Relaxed structures: Ima2 Sr2In2O5(100) on F-43m SiGe(110)

2 cells of Sr2In2O5(100) on 3 of SiGe(110), with [001] along [001]; the film is strained by −3.2% and −5.0% in the plane and +4.4% along its normal. The learned potential PET-MAD placed the film on the substrate, for up to three pairs of terminations. DFT then relaxed up to 6 Å on each side of the interface, with the rest of the substrate held and the rest of the film rigid, and the same atoms of each slab alone.

The strained slab of Ima2 Sr2In2O5(100) alone (24 In, 60 O and 24 Sr atoms), relaxed in r2SCAN+rVV10:
108
Lattice="0 5.5305 0 -11.7319 0 0 0 0 40.32" pbc="T T F"
O -5.3 3.143 7.001
In -3.665 2.867 8.111
In -6.679 4.052 8.139
O -2.122 3.912 8.67
O -8.213 3.034 8.831
O -5.999 4.965 9.838
O -3.985 1.975 9.948
O -11.536 0.209 10.215
Sr -0.863 2.346 10.2
Sr -9.457 4.613 10.242
Sr -6.487 1.933 10.453
Sr -3.514 5.075 10.471
O -8.156 0.552 11.685
O -10.904 3.334 11.856
O -2.065 3.675 12.007
O -2.079 0.876 12.064
O -7.886 3.289 12.11
In -0.461 5.056 12.086
In -3.58 2.231 12.232
In -6.545 4.865 12.216
O -5.159 0.857 12.427
In -9.483 1.963 12.416
O -4.984 3.633 12.574
O -10.83 0.643 13.156
Sr -0.796 2.179 14.014
Sr -3.384 4.96 14.021
Sr -6.539 2.13 14.073
Sr -9.272 4.728 14.158
O -9.024 2.26 14.542
O -3.158 2.26 14.542
O -6.908 5.034 14.544
O -1.042 5.034 14.544
In -9.744 1.899 16.404
In -3.878 1.899 16.404
O -5.875 2.561 16.404
O -0.009 2.561 16.404
In -6.19 4.658 16.404
In -0.324 4.658 16.404
O -10.058 5.332 16.404
O -4.192 5.332 16.404
O -9.021 2.265 18.263
O -3.155 2.265 18.263
O -6.909 5.036 18.263
O -1.044 5.036 18.263
Sr -6.604 2.064 18.755
Sr -0.738 2.064 18.755
Sr -9.325 4.844 18.751
Sr -3.459 4.844 18.751
O -10.864 0.706 20.266
O -4.998 0.706 20.266
O -10.914 3.475 20.263
O -5.048 3.475 20.263
In -9.425 2.114 20.541
In -3.559 2.114 20.541
In -6.492 4.878 20.54
In -0.626 4.878 20.54
O -7.974 0.716 20.816
O -2.108 0.716 20.816
O -7.936 3.476 20.818
O -2.07 3.476 20.818
Sr -6.392 2.08 22.331
Sr -0.526 2.08 22.331
Sr -9.534 4.835 22.328
Sr -3.668 4.835 22.328
O -9.841 2.268 22.819
O -3.975 2.268 22.819
O -6.091 5.025 22.817
O -0.225 5.025 22.817
In -9.123 1.893 24.679
In -3.257 1.893 24.679
O -7.125 2.567 24.679
O -1.259 2.567 24.679
In -6.811 4.664 24.678
In -0.945 4.664 24.678
O -8.808 5.326 24.679
O -2.942 5.326 24.679
O -9.842 2.27 26.538
O -3.977 2.27 26.538
O -6.088 5.031 26.538
O -0.222 5.031 26.538
Sr -6.392 2.079 27.025
Sr -0.526 2.079 27.025
Sr -9.537 4.829 27.03
Sr -3.671 4.829 27.03
O -8.202 0.574 28.588
O -2.336 0.574 28.588
O -7.752 3.352 28.557
O -1.886 3.352 28.557
In -9.425 2.186 28.781
In -3.559 2.186 28.781
In -6.491 4.95 28.975
In -0.625 4.95 28.975
O -11.114 1.07 29.137
O -5.248 1.07 29.137
O -10.61 3.82 29.058
O -4.744 3.82 29.058
Sr -9.255 5.048 30.635
Sr -3.389 5.048 30.635
Sr -6.569 2.313 30.911
Sr -0.703 2.313 30.911
O -6.896 4.834 31.039
O -1.031 4.834 31.039
O -9.045 2.15 31.237
O -3.179 2.15 31.237
In -9.8 2.247 33.083
In -3.934 2.247 33.083
O -11.696 2.202 33.348
O -5.83 2.202 33.348
